Relaxed surfaces of FeH10SO9 (P-1)

Miller indices refer to the conventional cell with roughly a = 6.0 Å, b = 6.2 Å, c = 10.4 Å, alpha = 75.9°, beta = 81.7°, gamma = 70.4°. A slab's termination, or an adsorbate's site, needn't be the most stable one. Unless it was free, the lattice is the bulk crystal's, which may come from another functional.

A (01-1) slab (6 Fe, 60 H, 54 O and 6 S atoms, net moment 24 μB), relaxed in r2SCAN+rVV10:
126
Lattice="6.0665 0 0 2.5483 12.8879 0 0 0 29.9265" pbc="T T F"
H 3.795 3.305 6.937
H 4.159 1.965 7.639
O 3.62 2.786 7.727
O 5.17 0.541 7.875
H 0.537 1.679 8.023
H 1.892 2.506 8.142
O 0.954 2.469 8.413
S 4.681 0.021 9.161
H 4.342 3.608 9.162
H 3.336 11.038 9.237
H 4.87 11.393 9.191
O 5.752 12.814 9.155
O 4.236 10.644 9.301
O 7.793 11.556 9.432
H 2.145 8.763 9.482
O 4.907 3.95 9.885
O 2.831 8.208 9.868
H 2.381 0.846 10.331
O 5.087 0.948 10.262
Fe 6.439 2.655 10.429
H 6.954 10.525 10.399
H 2.368 7.571 10.467
H 4.325 4.293 10.589
Fe 4.56 9.121 10.615
O 1.736 4.305 10.768
O 6.516 9.794 10.912
O 1.803 1.278 10.998
O 5.17 7.247 11.025
H 6.088 6.961 11.245
H 4.554 6.554 11.347
O 1.624 6.592 11.594
H 5.626 0.141 11.653
H 7.039 9.64 11.726
H 2.365 1.554 11.755
S 2.109 5.219 11.854
O 3.595 5.247 11.986
H 2.78 11.715 12.153
O 3.815 10.054 12.259
O 5.773 2.686 12.432
H 5.36 11.346 12.41
O 8.281 12.448 12.445
H 4.818 2.621 12.653
H 6.69 12.108 12.81
H 6.137 3.405 12.971
O 5.723 12.015 13.005
O 3.149 2.343 13.102
O 1.538 4.72 13.147
H 2.532 3.06 13.334
O 7.801 9.457 13.329
S 3.207 9.464 13.51
H 4.36 4.95 13.605
H 0.53 0.317 13.691
O 3.7 8.098 13.713
H 6.88 7.985 13.774
H 3.14 1.723 13.85
H 5.346 7.642 13.926
O 6.25 7.352 14.163
O 4.915 4.734 14.382
O 1.098 0.538 14.472
O 3.561 10.345 14.639
H 6.969 10.197 14.741
H 4.428 4.117 14.958
Fe 6.772 5.523 14.963
H 3.05 6.928 14.968
Fe 5.013 11.967 14.963
H 0.508 0.848 15.186
O 3.916 0.7 15.288
O 2.562 6.311 15.544
O 6.379 10.508 15.454
O 1.227 3.694 15.763
H 2.132 3.404 16.001
H 4.337 9.323 16.076
O 3.777 2.947 16.213
H 6.664 3.06 16.153
H 6.947 10.729 16.235
H 3.117 6.095 16.322
S 4.27 1.581 16.417
O 5.742 1.589 16.598
H 4.945 7.986 16.592
O 5.94 6.325 16.779
O 4.328 8.703 16.825
O 4.303 11.918 16.921
H 7.407 7.641 16.956
H 3.335 11.825 17.116
H 2.659 8.424 17.273
O 1.704 8.359 17.495
O 7.811 11.485 17.482
H 4.666 12.587 17.516
O 3.662 0.992 17.668
H 7.246 12.218 17.774
O 3.883 5.799 17.94
S 5.368 5.826 18.073
H 0.438 1.406 18.201
H 5.113 9.492 18.172
O 5.854 4.454 18.332
H 7.917 10.905 18.274
H 2.923 4.492 18.579
H 1.389 4.085 18.682
O 2.307 3.799 18.901
O 5.675 9.768 18.929
O 0.961 1.252 19.015
O 5.742 6.74 19.159
Fe 2.918 1.924 19.311
H 3.152 6.752 19.338
H 0.523 0.521 19.528
H 5.109 3.474 19.459
Fe 7.104 8.39 19.498
H 5.097 10.2 19.596
O 2.39 10.097 19.665
O 2.57 7.096 20.041
O 4.646 2.837 20.058
H 5.332 2.283 20.445
O 8.299 12.378 20.494
O 3.241 0.402 20.626
H 4.142 0.007 20.689
H 5.156 12.541 20.736
H 3.135 7.437 20.764
S 2.796 11.025 20.766
O 4.273 11.119 20.772
O 6.523 8.577 21.513
H 5.585 8.539 21.785
H 6.94 9.366 21.904
O 2.307 10.504 22.051
O 3.858 8.259 22.2
H 3.319 9.081 22.287
H 3.682 7.74 22.989

A (011) slab (4 Fe, 40 H, 36 O and 4 S atoms, net moment 16 μB), relaxed in r2SCAN+rVV10:
84
Lattice="6.0665 0 0 0.7053 10.5803 0 0 0 25.0809" pbc="T T F"
H 5.978 4.873 6.935
O 3.786 10.477 7.277
H 1.961 1.065 7.476
H 0.456 1.213 7.801
O 5.84 5.199 7.83
O 1.295 1.689 7.875
H 0.464 6.94 8.058
O 1.06 7.691 8.229
H 4.102 5.441 8.295
H 6.583 8.502 8.33
H 6.353 4.6 8.403
S 4.303 9.882 8.5
O 3.178 5.6 8.57
O 4 8.443 8.612
O 5.784 10.061 8.589
H 2.8 4.751 8.839
H 4.606 2.075 9.394
O 3.933 2.774 9.42
Fe 2.521 7.301 9.621
O 2.997 0.006 9.712
H 5.732 0.371 9.821
Fe 2.001 1.888 9.885
O 1.303 3.881 9.903
H 4.355 3.441 10.004
O 0.087 1.105 10.338
H 2.246 9.705 10.674
O 1.07 6.117 10.796
O 1.837 8.854 10.891
O 5.305 4.557 10.975
S 0.718 4.706 11.017
H 4.452 6.124 11.06
H 0.89 9.001 11.101
H 4.661 9.782 11.116
H 5.783 1.139 11.248
O 3.853 6.886 11.183
H 4.416 7.661 11.418
O 5.254 9.184 11.614
O 2.552 1.638 11.866
H 3.457 1.621 12.241
O 1.222 4.227 12.314
H 4.41 4.147 12.467
H 1.879 6.931 12.531
H 5.162 9.429 12.55
H 1.925 1.633 12.614
O 5.113 1.552 12.767
H 2.879 4.159 12.84
O 3.784 4.142 13.215
O 1.787 7.176 13.467
H 2.625 8.699 13.663
H 0.552 4.641 13.833
O 3.187 9.474 13.898
H 2.379 6.577 13.965
H 6.151 7.359 13.98
H 2.589 10.236 14.021
S 5.617 1.074 14.064
O 1.031 1.223 14.106
O 5.203 7.506 14.19
O 5.971 10.243 14.285
H 4.794 6.654 14.407
O 6.248 4.674 14.743
H 1.981 2.339 15.077
O 5.032 1.898 15.178
Fe 4.334 3.892 15.195
H 0.603 5.409 15.26
O 3.338 5.774 15.368
Fe 4.52 9.058 15.46
O 2.402 3.006 15.661
H 1.73 3.704 15.687
H 3.535 1.028 16.242
O 3.158 0.18 16.511
O 1.257 6.298 16.492
O 3.041 7.916 16.469
S 2.737 6.478 16.581
H 6.049 1.179 16.678
H 2.233 0.338 16.786
H 6.524 7.858 16.751
O 5.981 8.669 16.852
H 6.577 9.419 17.023
O 5.04 4.091 17.206
O 0.495 0.58 17.251
H 5.88 4.567 17.28
H 4.374 4.714 17.605
O 3.255 5.883 17.804
H 0.357 0.907 18.146

A (11-1) slab (6 Fe, 60 H, 54 O and 6 S atoms, net moment 24 μB), relaxed in r2SCAN+rVV10 with the first 52 atoms held:
126
Lattice="7.04 0 0 -2.2748 12.4807 0 0 0 27.4932" pbc="T T F"
O 3.484 5.694 11.308
H 5.192 5.993 11.51
O -0.878 6.129 11.508
H 4.139 10.934 11.458
H 1.136 1.137 11.734
H 5.219 1.438 11.744
H -0.058 4.122 12.02
O 4.959 8.927 11.97
H -1.111 9.063 11.968
O 0.597 9.362 12.17
O 2.935 3.55 12.305
H -0.594 6.434 12.393
S 1.215 10.678 12.402
H 2.893 6.79 12.469
O 1.219 1.03 12.711
O -0.232 3.559 12.789
O 2.645 10.527 12.795
H 1.839 0.294 12.886
O 2.689 7.42 13.194
H 6.097 4.008 13.301
H 3.101 12.394 13.299
O 5.255 0.876 13.371
H 1.755 7.293 13.448
O 0.498 11.382 13.498
Fe 1.474 2.793 13.747
H 3.947 4.372 13.653
Fe 3.856 9.034 13.747
H 6.04 1.215 13.84
O 0.175 6.685 13.995
H -1.082 10.774 14.045
O 4.733 4.711 14.123
H 3.891 1.578 14.193
H 4.612 5.673 14.194
O 5.023 10.648 14.3
H 1.109 5.292 14.607
O 3.179 2.027 14.704
O 5.067 7.54 14.698
O 1.729 4.557 14.782
H 4.82 11.278 15.024
S -0.542 7.389 15.092
H 1.267 11.633 15.1
O 0.013 2.037 15.188
O 0.076 8.706 15.323
H 3.006 1.464 15.474
H 1.784 9.005 15.525
O 2.754 9.14 15.523
H 4.768 4.149 15.749
H 1.811 4.449 15.76
H 3.574 7.134 16.035
O 1.551 11.938 15.986
H 2.521 12.074 15.983
O 4.229 12.373 16.185
H 1.181 6.21 7.153
O 4.804 8.973 7.392
H 2.801 10.549 7.667
O 4.187 6.662 7.907
O 1.543 5.976 8.012
H 2.494 6.231 7.992
H -1.305 10.192 8.232
H 5.363 5.342 8.315
S 4.769 7.918 8.41
O 2.659 10.574 8.619
O 3.077 0.371 8.743
H 0.191 12.081 8.654
O 5.923 4.758 8.872
O -0.901 7.679 8.931
O -0.833 10.705 8.936
H 3.149 9.781 8.975
H 2.506 1.064 9.122
H -0.256 10.039 9.335
H 5.239 4.326 9.421
O 3.922 8.433 9.561
Fe 0.292 6.121 9.728
Fe 2.427 12.198 9.857
O 3.667 3.643 10.023
H -0.046 1.697 10.143
O 0.922 1.787 10.099
H 1.074 2.751 10.125
H 2.426 7.783 10.076
H 4.978 11.2 10.151
O 1.504 7.629 10.37
H 4.565 2.306 10.56
O 1.473 4.509 10.623
O 4.281 11.578 10.738
O 5.15 1.531 10.756
S 2.899 4.362 11.059
H 1.278 8.269 11.073
H 4.671 8.624 11.076
O 1.11 11.514 11.183
O -0.437 6.553 16.311
S 0.049 1.225 16.434
H 3.042 9.444 16.417
H -0.605 9.798 16.42
O 4.838 4.056 16.737
O 3.431 6.489 16.755
O 1.475 1.078 16.87
H 5.423 3.281 16.933
O -0.831 10.438 17.123
H 2.735 6.867 17.342
H 1.873 2.835 17.369
O 2.025 3.8 17.395
H 2.993 3.89 17.35
H -1.753 10.284 17.418
O 6.32 1.944 17.471
Fe 5.285 5.87 17.636
Fe 0.381 11.946 17.765
O 3.791 9.635 17.932
H 4.749 1.261 18.072
H 0.929 8.028 18.158
H 0.441 4.522 18.371
H 4.564 8.287 18.518
O 4.065 0.828 18.621
O 1.506 7.362 18.557
O 1.574 10.388 18.562
O -0.13 5.216 18.75
H 0.482 5.986 18.84
O 5.054 7.493 18.874
S 2.944 10.15 19.083
H 4.624 0.245 19.179
H 1.978 7.875 19.261
H -1.821 11.837 19.501
O -0.87 12.091 19.482
O 3.526 11.406 19.587
H 4.912 7.518 19.826
O 2.909 9.094 20.101
H -0.508 11.858 20.34
